Relaxed point defects in YAu (Pm-3m)

Each is one defect in a periodic cell, named by the atoms that it adds and removes. Nearby atoms may have rearranged, and its site needn't be the most stable one. Unless it was free, the lattice is the bulk crystal's, which may come from another functional.

One Y vacancy (Au27Y26), relaxed in r2SCAN:
53
Lattice="10.756 0 0 0 10.756 0 0 0 10.756" pbc="T T T"
Y 3.349 0 0
Y 7.407 0 0
Y 0 3.349 0
Y 3.601 3.601 0
Y 7.155 3.601 0
Y 3.601 7.155 0
Y 7.155 7.155 0
Y 0 7.407 0
Au 5.378 1.678 1.678
Au 1.678 5.378 1.678
Au 9.078 5.378 1.678
Au 5.378 9.078 1.678
Au 1.941 1.941 1.941
Au 8.815 1.941 1.941
Au 5.378 5.378 1.856
Au 1.941 8.815 1.941
Au 8.815 8.815 1.941
Y 0 0 3.349
Y 3.601 0 3.601
Y 7.155 0 3.601
Y 0 3.601 3.601
Y 3.604 3.604 3.604
Y 7.152 3.604 3.604
Y 0 7.155 3.601
Y 3.604 7.152 3.604
Y 7.152 7.152 3.604
Au 1.678 1.678 5.378
Au 9.078 1.678 5.378
Au 5.378 1.856 5.378
Au 1.856 5.378 5.378
Au 5.378 5.378 5.378
Au 8.9 5.378 5.378
Au 5.378 8.9 5.378
Au 1.678 9.078 5.378
Au 9.078 9.078 5.378
Y 3.601 0 7.155
Y 7.155 0 7.155
Y 0 3.601 7.155
Y 3.604 3.604 7.152
Y 7.152 3.604 7.152
Y 0 7.155 7.155
Y 3.604 7.152 7.152
Y 7.152 7.152 7.152
Y 0 0 7.407
Au 1.941 1.941 8.815
Au 8.815 1.941 8.815
Au 1.941 8.815 8.815
Au 8.815 8.815 8.815
Au 5.378 5.378 8.9
Au 5.378 1.678 9.078
Au 1.678 5.378 9.078
Au 9.078 5.378 9.078
Au 5.378 9.078 9.078

One Au vacancy (Au26Y27), relaxed in r2SCAN:
53
Lattice="10.756 0 0 0 10.756 0 0 0 10.756" pbc="T T T"
Y 0.002 0.002 0.002
Y 3.583 0.002 0.002
Y 7.171 -0.001 -0.001
Y 0.002 3.583 0.002
Y 3.583 3.583 0.002
Y 7.171 3.586 -0.001
Y -0.001 7.171 -0.001
Y 3.586 7.171 -0.001
Au 5.321 1.793 1.793
Au 9.021 1.793 1.793
Au 1.793 5.321 1.793
Au 5.386 5.386 1.793
Au 8.955 5.386 1.793
Au 1.793 9.021 1.793
Au 5.386 8.955 1.793
Au 8.955 8.955 1.793
Y 0.002 0.002 3.583
Y 3.583 0.002 3.583
Y 7.171 -0.001 3.586
Y 0.002 3.583 3.583
Y 3.583 3.583 3.583
Y 7.171 3.586 3.586
Y -0.001 7.171 3.586
Y 3.586 7.171 3.586
Y 7.171 7.171 3.589
Au 1.793 1.793 5.321
Au 5.386 1.793 5.386
Au 8.955 1.793 5.386
Au 1.793 5.386 5.386
Au 5.368 5.368 5.368
Au 8.974 5.368 5.368
Au 1.793 8.955 5.386
Au 5.368 8.974 5.368
Au 8.974 8.974 5.368
Y -0.001 -0.001 7.171
Y 3.586 -0.001 7.171
Y -0.001 3.586 7.171
Y 3.586 3.586 7.171
Y 7.171 3.589 7.171
Y 3.589 7.171 7.171
Y 7.171 7.171 7.171
Y 10.752 7.171 7.171
Y 7.171 10.752 7.171
Au 1.793 1.793 9.021
Au 5.386 1.793 8.955
Au 8.955 1.793 8.955
Au 1.793 5.386 8.955
Au 5.368 5.368 8.974
Au 8.974 5.368 8.974
Au 1.793 8.955 8.955
Au 5.368 8.974 8.974
Au 8.974 8.974 8.974
Y 7.171 7.171 10.752
